Relaxed structures from a DFT study of these cases:
- the reaction O-H* + MoO2Cl2 → O-MoO2Cl* + HCl at a full inhibitor layer of (dimethylamino)trimethylsilane (bound by SiMe3(NMe2) + H* → SiC3H9* + C2H7N; 0.7 per nm²) on methylated amorphous SiO2 (a model of SiOCH), with 2.8 Si-CH3 and 1.4 OH per nm²
- the reaction O-[C3H9Si]* + MoO2Cl2 → O-MoOCl2(O[C3H9Si])* at a full inhibitor layer of (dimethylamino)trimethylsilane (bound by SiMe3(NMe2) + H* → SiC3H9* + C2H7N; 0.7 per nm²) on methylated amorphous SiO2 (a model of SiOCH), with 2.8 Si-CH3 and 1.4 OH per nm²
- MoO2Cl2 adsorbed on a full inhibitor layer of (dimethylamino)trimethylsilane (bound by SiMe3(NMe2) + H* → SiC3H9* + C2H7N; 0.7 per nm²) on methylated amorphous SiO2 (a model of SiOCH), with 2.8 Si-CH3 and 1.4 OH per nm²

They can include metastable forms and reference structures, such as a clean host or a free molecule. Learned potentials proposed many of the starting structures, and made any amorphous part.

A slab (C7Cl2H28MoO58Si30), relaxed in r2SCAN+rVV10 with the first 34 atoms held:
126
Lattice="12.0481 0 0 -0.1842 12.0409 0 0 0 27.5" pbc="T T F"
H 6.495 8.504 6
H 1.397 2.37 6.221
H 5.891 4.253 6.189
H 11.44 11.547 6.235
O 0.269 11.591 6.618
O 0.771 2.226 6.933
O 8.161 3.645 7.092
H 10.633 4.226 7.212
Si 6.606 3.958 7.436
Si 6.571 8.685 7.449
Si 0.771 0.764 7.654
O 7.192 10.182 7.743
H 2.94 4.14 7.884
Si 9.444 3.98 8.027
O 5.941 2.668 8.148
O 7.549 7.546 8.092
O 5.076 8.57 8.086
O 2.237 0.405 8.21
O 6.488 5.182 8.481
O 9.145 0.083 8.704
O 11.695 0.874 8.784
O 9.067 5.368 8.81
O 3.884 10.753 8.875
O 9.703 2.679 8.951
Si 7.654 6.183 8.968
Si 7.948 10.878 9
Si 3.326 0.06 9.347
Si 10.2 1.178 9.301
Si 4.285 9.267 9.312
O 8.806 9.659 9.647
O 2.968 8.441 9.835
O 6.863 11.426 10.101
O 5.329 9.28 10.562
O 2.308 11.819 10.685
Si 3.017 4.297 9.33
O 3.015 5.892 9.469
O 4.473 1.164 9.662
Si 5.367 2.514 9.671
O 4.384 3.745 9.991
O 1.803 3.598 10.149
O 7.303 6.464 10.516
Si 2.849 7.024 10.578
O 6.53 2.627 10.818
O 10.322 1.084 10.902
Si 9.202 9.481 11.212
O 1.404 6.794 11.281
O 11.721 3.261 11.528
O 10.682 10.023 11.477
O 4.132 7.033 11.585
Si 1.291 3.314 11.662
O 9.018 7.967 11.719
Si 7.093 11.466 11.716
Si 10.463 2.333 11.922
O 9.036 3.156 11.868
Si 4.967 8.402 11.918
Si 7.577 2.408 12.042
Si 7.672 7.093 11.951
Si 2.004 0.295 12.132
O 7.937 0.845 12.056
O 8.176 10.349 12.098
O 1.963 1.931 12.215
O 0.316 11.829 12.326
O 6.406 7.965 12.517
O 1.671 4.575 12.641
Si 1.145 6.124 12.741
Si 11.44 10.6 12.78
O 5.867 11.272 12.752
O 3.977 9.251 12.869
O 8 5.966 13.035
O 11.681 6.145 13.335
O 0.285 9.349 13.278
O 2.733 11.619 13.264
O 10.765 1.815 13.404
O 7.084 2.743 13.551
H 9.2 3.887 13.722
O 1.926 7.159 13.739
O 10.418 11.228 13.886
Si 3.354 10.282 13.957
Si 1.136 8.472 14.342
Si 5.965 11.246 14.419
Si 10.348 0.695 14.494
O 9.173 4.275 14.607
Si 8.497 5.763 14.574
H 7.065 9.108 14.676
O 8.79 0.97 14.818
H 8.273 10.383 14.758
Si 7.408 1.844 14.917
Si 11.294 6.48 14.922
O 2.266 9.492 14.881
O 6.237 0.723 14.953
O 9.703 6.798 14.971
O 4.526 10.718 14.953
C 7.263 10.112 15.054
Cl 3.706 3.623 15.317
H 6.223 5.44 15.37
O 0.057 7.849 15.376
C 7.08 6.023 15.715
H 6.795 7.078 15.706
O 11.261 0.912 15.78
H 11.313 4.183 15.812
H 0.869 4.912 15.793
C 11.861 5.105 16.004
H 7.206 10.086 16.145
H 1.815 11.679 16.433
C 7.35 2.74 16.513
H 6.508 3.424 16.584
H 8.268 3.289 16.71
H 7.306 5.744 16.744
H 2.006 1.369 16.79
H 11.277 10.031 16.82
Cl 3.182 6.902 17.023
C 1.643 0.397 17.133
H 11.775 5.36 17.062
Si 11.836 0.407 17.247
H 7.218 1.986 17.294
Mo 3.505 4.694 17.284
C 10.969 10.749 17.585
H 9.876 10.762 17.606
H 2.102 0.194 18.103
O 2.242 4.022 18.161
O 4.9 4.45 18.184
H 11.687 2.626 18.314
C 11.253 1.642 18.509
H 10.165 1.742 18.488
H 11.313 10.368 18.55
H 11.542 1.347 19.52

A slab (C7Cl2H28MoO58Si30), relaxed in r2SCAN+rVV10 with the first 34 atoms held:
126
Lattice="12.0481 0 0 -0.1842 12.0409 0 0 0 27.5" pbc="T T F"
H 6.495 8.504 6
H 1.397 2.37 6.221
H 5.891 4.253 6.189
H 11.44 11.547 6.235
O 0.269 11.591 6.618
O 0.771 2.226 6.933
O 8.161 3.645 7.092
H 10.633 4.226 7.212
Si 6.606 3.958 7.436
Si 6.571 8.685 7.449
Si 0.771 0.764 7.654
O 7.192 10.182 7.743
H 2.94 4.14 7.884
Si 9.444 3.98 8.027
O 5.941 2.668 8.148
O 7.549 7.546 8.092
O 5.076 8.57 8.086
O 2.237 0.405 8.21
O 6.488 5.182 8.481
O 9.145 0.083 8.704
O 11.695 0.874 8.784
O 9.067 5.368 8.81
O 3.884 10.753 8.875
O 9.703 2.679 8.951
Si 7.654 6.183 8.968
Si 7.948 10.878 9
Si 3.326 0.06 9.347
Si 10.2 1.178 9.301
Si 4.285 9.267 9.312
O 8.806 9.659 9.647
O 2.968 8.441 9.835
O 6.863 11.426 10.101
O 5.329 9.28 10.562
O 2.308 11.819 10.685
Si 3.014 4.299 9.333
O 3.008 5.893 9.477
O 4.474 1.164 9.664
Si 5.369 2.516 9.671
O 4.383 3.745 9.99
O 1.802 3.602 10.159
O 7.3 6.473 10.512
Si 2.857 7.026 10.588
O 6.543 2.638 10.807
O 10.333 1.085 10.903
Si 9.2 9.482 11.212
O 1.425 6.797 11.319
O 10.678 10.035 11.465
O 11.738 3.254 11.568
O 4.143 7.037 11.589
Si 1.31 3.314 11.677
O 9.02 7.968 11.721
Si 7.091 11.468 11.716
Si 10.481 2.316 11.943
O 9.057 3.147 11.882
Si 7.672 7.095 11.948
Si 4.974 8.407 11.924
O 7.934 0.85 12.047
Si 7.585 2.415 12.034
Si 2.006 0.296 12.128
O 8.176 10.353 12.098
O 1.982 1.929 12.219
O 0.314 11.841 12.327
O 6.414 7.973 12.52
O 1.71 4.568 12.66
Si 1.182 6.113 12.776
Si 11.441 10.603 12.767
O 5.865 11.275 12.751
O 3.979 9.253 12.873
O 7.987 5.948 13.014
O 0.301 9.347 13.229
O 2.736 11.615 13.251
O 10.777 1.786 13.428
O 11.721 6.113 13.372
O 7.081 2.761 13.537
H 9.25 3.887 13.678
O 1.944 7.164 13.781
O 10.424 11.212 13.888
Si 3.355 10.285 13.957
Si 1.13 8.492 14.326
Si 5.953 11.261 14.42
Si 10.317 0.668 14.509
Si 8.529 5.75 14.537
O 9.237 4.278 14.563
H 8.244 10.327 14.699
O 8.755 0.961 14.782
H 6.97 9.11 14.788
O 6.208 0.746 14.937
Si 7.389 1.853 14.897
Si 11.286 6.51 14.928
O 9.7 6.834 14.901
O 2.247 9.518 14.874
O 4.51 10.749 14.955
C 7.242 10.128 15.07
H 2.157 0.938 15.206
H 6.302 5.387 15.432
O 0.031 7.896 15.352
H 1.553 2.561 15.541
C 7.166 5.981 15.733
H 6.88 7.035 15.73
H 11.337 4.232 15.83
O 11.12 0.837 15.871
Cl 3.551 4.768 15.91
O 4.573 7.854 15.855
C 1.811 1.603 16
C 11.758 5.193 16.123
H 0.795 5.098 16.184
H 7.247 10.186 16.161
C 7.321 2.751 16.495
H 6.418 3.353 16.589
H 2.658 1.767 16.67
H 8.193 3.376 16.666
H 0.797 10.545 16.695
H 7.444 5.713 16.751
Si 0.354 0.893 16.911
Mo 3.941 6.737 16.936
H 11.393 5.445 17.121
H 7.285 1.984 17.273
C 0.512 11.208 17.513
Cl 2.076 7.561 17.876
H 11.665 2.995 17.991
H 11.681 10.782 18.004
O 5.085 6.512 18.14
H 1.333 11.204 18.234
C 11.907 1.987 18.332
H 11.033 1.586 18.85
H 0.67 2.068 19.06

A slab (C7Cl2H28MoO58Si30), relaxed in r2SCAN+rVV10 with the first 34 atoms held:
126
Lattice="12.0481 0 0 -0.1842 12.0409 0 0 0 27.5" pbc="T T F"
H 6.495 8.504 6
H 1.397 2.37 6.221
H 5.891 4.253 6.189
H 11.44 11.547 6.235
O 0.269 11.591 6.618
O 0.771 2.226 6.933
O 8.161 3.645 7.092
H 10.633 4.226 7.212
Si 6.606 3.958 7.436
Si 6.571 8.685 7.449
Si 0.771 0.764 7.654
O 7.192 10.182 7.743
H 2.94 4.14 7.884
Si 9.444 3.98 8.027
O 5.941 2.668 8.148
O 7.549 7.546 8.092
O 5.076 8.57 8.086
O 2.237 0.405 8.21
O 6.488 5.182 8.481
O 9.145 0.083 8.704
O 11.695 0.874 8.784
O 9.067 5.368 8.81
O 3.884 10.753 8.875
O 9.703 2.679 8.951
Si 7.654 6.183 8.968
Si 7.948 10.878 9
Si 3.326 0.06 9.347
Si 10.2 1.178 9.301
Si 4.285 9.267 9.312
O 8.806 9.659 9.647
O 2.968 8.441 9.835
O 6.863 11.426 10.101
O 5.329 9.28 10.562
O 2.308 11.819 10.685
Si 3.015 4.298 9.331
O 3.012 5.893 9.472
O 4.474 1.163 9.662
Si 5.367 2.514 9.671
O 4.383 3.744 9.99
O 1.8 3.598 10.147
O 7.304 6.465 10.516
Si 2.849 7.025 10.583
O 6.53 2.627 10.818
O 10.326 1.085 10.901
Si 9.206 9.481 11.211
O 1.408 6.797 11.296
O 11.722 3.267 11.534
O 10.686 10.025 11.474
O 4.134 7.035 11.588
Si 1.293 3.317 11.662
O 9.021 7.968 11.717
Si 7.095 11.465 11.715
Si 10.465 2.334 11.923
O 9.037 3.157 11.864
Si 7.675 7.096 11.95
Si 4.969 8.404 11.919
Si 7.579 2.409 12.041
Si 2.005 0.296 12.132
O 7.938 0.845 12.057
O 8.18 10.35 12.096
O 1.959 1.93 12.213
O 0.322 11.819 12.338
O 6.41 7.969 12.517
O 1.687 4.574 12.64
Si 1.162 6.122 12.758
Si 11.435 10.595 12.786
O 5.871 11.267 12.752
O 3.979 9.255 12.869
O 8.004 5.968 13.033
O 0.263 9.335 13.29
O 2.747 11.631 13.26
O 10.761 1.813 13.405
O 11.703 6.131 13.363
O 7.088 2.747 13.551
H 9.201 3.892 13.719
O 1.941 7.167 13.751
O 10.403 11.23 13.88
Si 3.357 10.291 13.954
Si 1.136 8.474 14.352
Si 5.969 11.244 14.419
Si 10.344 0.694 14.498
O 9.186 4.284 14.602
Si 8.515 5.774 14.567
H 7.037 9.098 14.73
H 8.27 10.353 14.724
O 8.793 0.987 14.837
O 6.239 0.722 14.945
Si 7.402 1.85 14.919
Si 11.304 6.478 14.944
O 2.256 9.516 14.87
O 9.714 6.817 14.958
O 4.529 10.717 14.955
C 7.264 10.113 15.06
Cl 3.636 4.252 15.398
H 6.267 5.417 15.389
O 0.078 7.84 15.399
C 7.109 6.029 15.719
H 6.802 7.076 15.695
O 11.27 0.886 15.774
H 11.24 4.203 15.872
H 0.821 4.878 15.898
C 11.814 5.109 16.06
H 7.241 10.131 16.152
C 7.29 2.758 16.506
H 2.072 1.49 16.622
H 6.374 3.343 16.575
H 8.142 3.408 16.686
H 7.35 5.771 16.75
H 0.911 10.624 16.795
Cl 3.933 7.655 16.933
H 11.702 5.398 17.107
Si 11.894 0.658 17.285
H 7.253 2.007 17.299
H 1.093 2.792 17.311
Mo 3.757 5.446 17.304
H 11.305 10.249 17.278
C 1.354 1.736 17.409
C 0.107 10.905 17.478
O 5.057 4.909 18.218
O 2.381 5.156 18.217
H 10.267 2.199 18.327
H 9.708 0.528 18.438
H 1.857 1.608 18.371
C 10.589 1.171 18.508
H 0.455 10.697 18.493
H 10.959 1.115 19.535

A slab (C7H28O56Si30), relaxed in r2SCAN+rVV10 with the first 34 atoms held:
121
Lattice="12.0481 0 0 -0.1842 12.0409 0 0 0 27.5" pbc="T T F"
H 6.495 8.504 6
H 1.397 2.37 6.221
H 5.891 4.253 6.189
H 11.44 11.547 6.235
O 0.269 11.591 6.618
O 0.771 2.226 6.933
O 8.161 3.645 7.092
H 10.633 4.226 7.212
Si 6.606 3.958 7.436
Si 6.571 8.685 7.449
Si 0.771 0.764 7.654
O 7.192 10.182 7.743
H 2.94 4.14 7.884
Si 9.444 3.98 8.027
O 5.941 2.668 8.148
O 7.549 7.546 8.092
O 5.076 8.57 8.086
O 2.237 0.405 8.21
O 6.488 5.182 8.481
O 9.145 0.083 8.704
O 11.695 0.874 8.784
O 9.067 5.368 8.81
O 3.884 10.753 8.875
O 9.703 2.679 8.951
Si 7.654 6.183 8.968
Si 7.948 10.878 9
Si 3.326 0.06 9.347
Si 10.2 1.178 9.301
Si 4.285 9.267 9.312
O 8.806 9.659 9.647
O 2.968 8.441 9.835
O 6.863 11.426 10.101
O 5.329 9.28 10.562
O 2.308 11.819 10.685
Si 3.016 4.3 9.33
O 3.014 5.895 9.468
O 4.473 1.164 9.662
Si 5.367 2.514 9.67
O 4.384 3.746 9.989
O 1.802 3.603 10.152
O 7.309 6.462 10.518
Si 2.849 7.024 10.58
O 6.533 2.626 10.814
O 10.326 1.089 10.903
Si 9.205 9.482 11.211
O 1.407 6.791 11.291
O 11.724 3.268 11.536
O 10.684 10.028 11.473
O 4.136 7.033 11.582
Si 1.296 3.319 11.666
O 9.022 7.968 11.718
Si 7.095 11.467 11.714
Si 10.465 2.339 11.922
O 9.037 3.16 11.863
Si 4.969 8.401 11.917
Si 7.579 2.412 12.037
Si 7.677 7.093 11.952
Si 2.006 0.296 12.132
O 7.936 0.847 12.062
O 8.179 10.351 12.095
O 1.962 1.93 12.21
O 0.319 11.827 12.338
O 6.41 7.966 12.516
O 1.684 4.576 12.646
O 5.865 11.268 12.745
Si 1.158 6.123 12.755
Si 11.431 10.604 12.783
O 3.978 9.251 12.866
O 8.007 5.97 13.041
O 0.261 9.35 13.297
O 2.743 11.622 13.259
O 10.758 1.825 13.41
O 11.699 6.132 13.365
O 7.083 2.755 13.545
H 9.208 3.888 13.75
O 1.933 7.175 13.741
O 10.393 11.24 13.872
Si 3.357 10.284 13.953
Si 1.135 8.479 14.348
Si 5.966 11.245 14.41
Si 10.335 0.703 14.493
O 9.174 4.286 14.63
Si 8.506 5.778 14.581
H 7.061 9.11 14.693
H 8.276 10.38 14.712
O 8.785 1.001 14.841
O 6.233 0.724 14.936
Si 7.39 1.857 14.912
Si 11.306 6.481 14.945
O 2.261 9.507 14.875
O 9.716 6.812 14.969
C 7.273 10.122 15.041
O 4.532 10.714 14.95
H 6.234 5.47 15.432
O 0.07 7.853 15.396
C 7.104 6.055 15.734
H 6.823 7.11 15.713
O 11.259 0.885 15.782
H 11.431 4.164 15.754
H 0.881 5.06 16.075
C 11.838 5.125 16.068
H 7.247 10.12 16.134
C 7.262 2.762 16.502
H 6.356 3.366 16.553
H 1.505 11.291 16.624
H 8.125 3.391 16.696
H 7.358 5.8 16.763
H 10.714 9.987 16.78
H 11.513 5.324 17.091
H 1.919 0.905 17.193
Si 11.587 0.278 17.287
H 7.193 2.004 17.287
H 9.358 10.933 17.405
C 1.185 12.019 17.372
C 10.431 10.746 17.514
H 11.593 2.51 18.338
H 9.988 1.781 18.428
H 1.484 11.637 18.351
C 11.057 1.574 18.515
H 10.593 10.322 18.508
H 11.257 1.262 19.542

A slab (C7Cl2H28MoO58Si30), relaxed in r2SCAN+rVV10 with the first 34 atoms held:
126
Lattice="12.0481 0 0 -0.1842 12.0409 0 0 0 27.5" pbc="T T F"
H 6.495 8.504 6
H 1.397 2.37 6.221
H 5.891 4.253 6.189
H 11.44 11.547 6.235
O 0.269 11.591 6.618
O 0.771 2.226 6.933
O 8.161 3.645 7.092
H 10.633 4.226 7.212
Si 6.606 3.958 7.436
Si 6.571 8.685 7.449
Si 0.771 0.764 7.654
O 7.192 10.182 7.743
H 2.94 4.14 7.884
Si 9.444 3.98 8.027
O 5.941 2.668 8.148
O 7.549 7.546 8.092
O 5.076 8.57 8.086
O 2.237 0.405 8.21
O 6.488 5.182 8.481
O 9.145 0.083 8.704
O 11.695 0.874 8.784
O 9.067 5.368 8.81
O 3.884 10.753 8.875
O 9.703 2.679 8.951
Si 7.654 6.183 8.968
Si 7.948 10.878 9
Si 3.326 0.06 9.347
Si 10.2 1.178 9.301
Si 4.285 9.267 9.312
O 8.806 9.659 9.647
O 2.968 8.441 9.835
O 6.863 11.426 10.101
O 5.329 9.28 10.562
O 2.308 11.819 10.685
Si 3.024 4.283 9.321
O 3.037 5.88 9.452
O 4.473 1.162 9.663
Si 5.366 2.514 9.663
O 4.386 3.743 9.993
O 1.815 3.543 10.109
O 7.315 6.389 10.539
Si 2.863 7.015 10.553
O 6.544 2.649 10.773
O 10.346 1.093 10.904
O 1.399 6.772 11.216
Si 9.184 9.494 11.213
O 11.757 3.265 11.53
O 10.657 10.015 11.543
Si 1.325 3.276 11.632
O 4.125 7.039 11.583
O 9.008 7.962 11.645
O 9.062 3.201 11.709
Si 7.084 11.504 11.732
Si 10.46 2.379 11.896
Si 7.696 7.064 11.946
Si 4.976 8.398 11.927
O 7.918 0.896 12.045
Si 7.622 2.481 11.969
Si 1.971 0.255 12.128
O 8.154 10.362 12.101
O 1.955 1.889 12.217
O 0.282 11.798 12.353
O 6.416 7.924 12.507
O 1.781 4.548 12.564
Si 1.19 6.069 12.66
O 5.889 11.31 12.813
O 4.023 9.248 12.91
Si 11.369 10.62 12.86
O 8.126 6.062 13.141
O 2.661 11.526 13.24
O 11.735 5.97 13.264
O 10.695 1.893 13.408
O 7.158 2.926 13.454
O 0.115 9.343 13.478
O 1.9 7.154 13.656
O 10.343 11.32 13.919
Si 3.313 10.234 13.985
H 10.028 8.437 14.093
H 8.361 8.994 14.097
Cl 4.543 4.777 14.342
Si 1.073 8.379 14.372
Si 10.229 0.792 14.498
Si 5.835 11.464 14.477
Si 8.625 6.584 14.617
C 9.072 8.355 14.608
O 6.06 1.005 14.831
O 8.661 1.066 14.772
Si 7.329 2.022 14.82
Si 11.533 6.025 14.908
O 2.227 9.399 14.882
O 4.405 10.869 14.965
O 9.944 5.794 15.146
H 1.982 0.64 15.259
H 8.088 10.705 15.26
O 0.055 7.545 15.367
O 4.946 7.784 15.401
H 0.061 3.735 15.496
H 6.807 9.496 15.527
C 7.046 10.558 15.511
H 1.489 4.783 15.602
O 7.384 6.224 15.639
H 9.21 8.718 15.627
Mo 5.526 6.239 15.747
C 0.416 4.723 15.799
O 11.044 1.03 15.851
H 11.735 10.251 16.081
C 1.821 0.996 16.279
H 1.945 2.081 16.271
C 7.369 3.036 16.346
H 8.133 3.812 16.316
H 6.88 10.94 16.523
H 6.402 3.496 16.557
Si 0.148 0.509 16.923
H 2.62 0.574 16.894
H 0.262 4.828 16.875
C 11.834 10.702 17.071
H 7.598 2.375 17.186
H 11.218 7.854 17.182
O 5.065 5.878 17.323
H 0.643 10.244 17.57
H 10.937 10.445 17.638
Cl 10.432 7.499 18.144
C 11.84 1.338 18.546
H 11.894 2.425 18.454
H 10.844 1.08 18.912
H 0.515 1.033 19.306

A slab (C7H28O56Si30), relaxed in r2SCAN+rVV10 with the first 34 atoms held:
121
Lattice="12.0481 0 0 -0.1842 12.0409 0 0 0 27.5" pbc="T T F"
H 6.495 8.504 6
H 1.397 2.37 6.221
H 5.891 4.253 6.189
H 11.44 11.547 6.235
O 0.269 11.591 6.618
O 0.771 2.226 6.933
O 8.161 3.645 7.092
H 10.633 4.226 7.212
Si 6.606 3.958 7.436
Si 6.571 8.685 7.449
Si 0.771 0.764 7.654
O 7.192 10.182 7.743
H 2.94 4.14 7.884
Si 9.444 3.98 8.027
O 5.941 2.668 8.148
O 7.549 7.546 8.092
O 5.076 8.57 8.086
O 2.237 0.405 8.21
O 6.488 5.182 8.481
O 9.145 0.083 8.704
O 11.695 0.874 8.784
O 9.067 5.368 8.81
O 3.884 10.753 8.875
O 9.703 2.679 8.951
Si 7.654 6.183 8.968
Si 7.948 10.878 9
Si 3.326 0.06 9.347
Si 10.2 1.178 9.301
Si 4.285 9.267 9.312
O 8.806 9.659 9.647
O 2.968 8.441 9.835
O 6.863 11.426 10.101
O 5.329 9.28 10.562
O 2.308 11.819 10.685
Si 3.016 4.299 9.331
O 3.014 5.894 9.466
O 4.473 1.164 9.663
Si 5.368 2.515 9.67
O 4.384 3.745 9.99
O 1.803 3.604 10.156
O 7.304 6.467 10.514
Si 2.85 7.023 10.579
O 6.539 2.631 10.808
O 10.325 1.086 10.904
Si 9.202 9.484 11.213
O 1.409 6.788 11.29
O 11.729 3.255 11.546
O 10.678 10.035 11.478
O 4.136 7.031 11.582
Si 1.3 3.315 11.67
O 9.021 7.969 11.72
Si 7.091 11.468 11.715
Si 10.471 2.325 11.937
O 9.045 3.151 11.881
Si 7.675 7.093 11.949
Si 4.971 8.4 11.917
Si 7.579 2.413 12.038
Si 2.006 0.296 12.13
O 7.931 0.848 12.058
O 8.174 10.351 12.098
O 1.974 1.93 12.215
O 0.316 11.839 12.336
O 6.41 7.966 12.517
O 1.681 4.573 12.653
O 5.862 11.27 12.746
Si 1.155 6.121 12.754
Si 11.434 10.611 12.784
O 3.979 9.246 12.867
O 8 5.959 13.027
O 0.282 9.359 13.273
O 2.739 11.615 13.256
O 10.773 1.81 13.425
O 11.693 6.133 13.355
O 7.069 2.76 13.539
H 9.214 3.89 13.738
O 1.928 7.169 13.744
O 10.409 11.237 13.889
Si 3.357 10.279 13.953
Si 1.133 8.482 14.338
Si 5.961 11.251 14.413
Si 10.321 0.695 14.513
O 9.18 4.286 14.619
Si 8.498 5.772 14.568
H 7.066 9.12 14.688
H 8.274 10.396 14.743
O 8.764 0.997 14.808
O 6.215 0.732 14.936
Si 7.378 1.86 14.904
Si 11.289 6.5 14.93
O 9.698 6.82 14.948
O 2.265 9.499 14.876
O 4.526 10.716 14.951
C 7.267 10.129 15.051
H 2.216 1.063 15.231
H 6.242 5.414 15.44
O 0.051 7.871 15.374
H 1.518 2.663 15.484
C 7.091 6.04 15.716
H 6.772 7.083 15.654
H 11.395 4.199 15.779
O 11.149 0.86 15.859
C 1.813 1.74 15.988
H 0.858 5.084 16.082
C 11.816 5.159 16.073
H 7.221 10.116 16.143
C 7.26 2.76 16.497
H 6.33 3.325 16.571
H 2.631 1.979 16.672
H 8.1 3.424 16.676
H 0.942 10.66 16.674
H 7.355 5.836 16.754
Si 0.382 0.972 16.896
H 11.496 5.386 17.092
H 7.243 1.999 17.281
C 0.616 11.304 17.492
H 11.597 3.032 17.997
H 11.804 10.831 17.972
H 1.429 11.336 18.221
C 11.879 2.03 18.325
H 11.016 1.584 18.826
H 0.629 2.132 19.064

A slab (C7Cl2H28MoO58Si30), relaxed in r2SCAN+rVV10 with the first 34 atoms held:
126
Lattice="12.0481 0 0 -0.1842 12.0409 0 0 0 27.5" pbc="T T F"
H 6.495 8.504 6
H 1.397 2.37 6.221
H 5.891 4.253 6.189
H 11.44 11.547 6.235
O 0.269 11.591 6.618
O 0.771 2.226 6.933
O 8.161 3.645 7.092
H 10.633 4.226 7.212
Si 6.606 3.958 7.436
Si 6.571 8.685 7.449
Si 0.771 0.764 7.654
O 7.192 10.182 7.743
H 2.94 4.14 7.884
Si 9.444 3.98 8.027
O 5.941 2.668 8.148
O 7.549 7.546 8.092
O 5.076 8.57 8.086
O 2.237 0.405 8.21
O 6.488 5.182 8.481
O 9.145 0.083 8.704
O 11.695 0.874 8.784
O 9.067 5.368 8.81
O 3.884 10.753 8.875
O 9.703 2.679 8.951
Si 7.654 6.183 8.968
Si 7.948 10.878 9
Si 3.326 0.06 9.347
Si 10.2 1.178 9.301
Si 4.285 9.267 9.312
O 8.806 9.659 9.647
O 2.968 8.441 9.835
O 6.863 11.426 10.101
O 5.329 9.28 10.562
O 2.308 11.819 10.685
Si 3.02 4.3 9.329
O 3.022 5.895 9.465
O 4.472 1.164 9.661
Si 5.366 2.513 9.669
O 4.387 3.746 9.99
O 1.807 3.599 10.146
O 7.304 6.462 10.516
Si 2.851 7.023 10.579
O 6.534 2.622 10.809
O 10.326 1.093 10.903
Si 9.202 9.478 11.212
O 1.406 6.784 11.278
O 11.724 3.277 11.523
O 10.682 10.02 11.483
O 4.133 7.036 11.585
Si 1.297 3.319 11.659
O 9.018 7.965 11.718
Si 7.095 11.468 11.715
Si 10.465 2.352 11.911
O 9.033 3.162 11.864
Si 4.969 8.403 11.92
Si 7.574 2.412 12.038
Si 7.673 7.089 11.952
Si 2.001 0.29 12.133
O 7.939 0.848 12.064
O 8.178 10.351 12.095
O 1.95 1.925 12.209
O 0.316 11.817 12.342
O 6.409 7.965 12.517
O 1.69 4.572 12.641
Si 1.158 6.122 12.746
O 5.867 11.272 12.747
Si 11.426 10.597 12.794
O 3.984 9.256 12.871
O 8 5.959 13.034
O 11.696 6.111 13.342
O 0.242 9.348 13.331
O 2.737 11.62 13.263
O 10.768 1.84 13.401
O 7.063 2.758 13.538
H 9.207 3.885 13.73
O 1.929 7.177 13.727
O 10.379 11.255 13.868
Si 3.352 10.28 13.962
Si 1.128 8.468 14.37
Si 5.968 11.248 14.414
Si 10.309 0.717 14.463
O 9.156 4.262 14.618
Si 8.498 5.761 14.575
H 7.072 9.118 14.716
H 8.279 10.396 14.742
O 8.781 1.035 14.831
O 6.23 0.73 14.935
H 3.687 1.823 14.888
Si 7.375 1.877 14.915
Si 11.304 6.444 14.929
O 2.268 9.49 14.88
H 2.275 2.884 15.019
O 9.716 6.784 14.955
O 4.526 10.73 14.952
C 7.273 10.133 15.06
H 6.237 5.43 15.44
O 0.08 7.792 15.396
C 3.179 2.545 15.53
H 3.836 3.412 15.647
H 11.448 4.104 15.694
C 7.095 6.041 15.724
H 6.792 7.089 15.671
O 11.264 0.899 15.763
H 0.883 5.024 16.036
C 11.839 5.066 16.025
H 7.24 10.143 16.153
C 7.241 2.768 16.51
H 6.297 3.307 16.593
O -0.126 10.388 16.619
H 8.064 3.452 16.689
H 7.354 5.825 16.761
O 1.583 0.648 16.87
H 11.508 5.243 17.051
H 4.632 0.183 17.224
Si 2.779 1.803 17.186
Mo 11.806 11.942 17.19
H 7.257 1.999 17.286
C 4.189 0.871 17.945
H 1.091 3.426 17.988
Cl 9.629 12.005 18.047
H 4.965 1.561 18.285
C 2.048 3.049 18.356
H 2.716 3.907 18.468
H 3.844 0.3 18.81
H 1.886 2.615 19.343
Cl 0.385 11.82 19.431
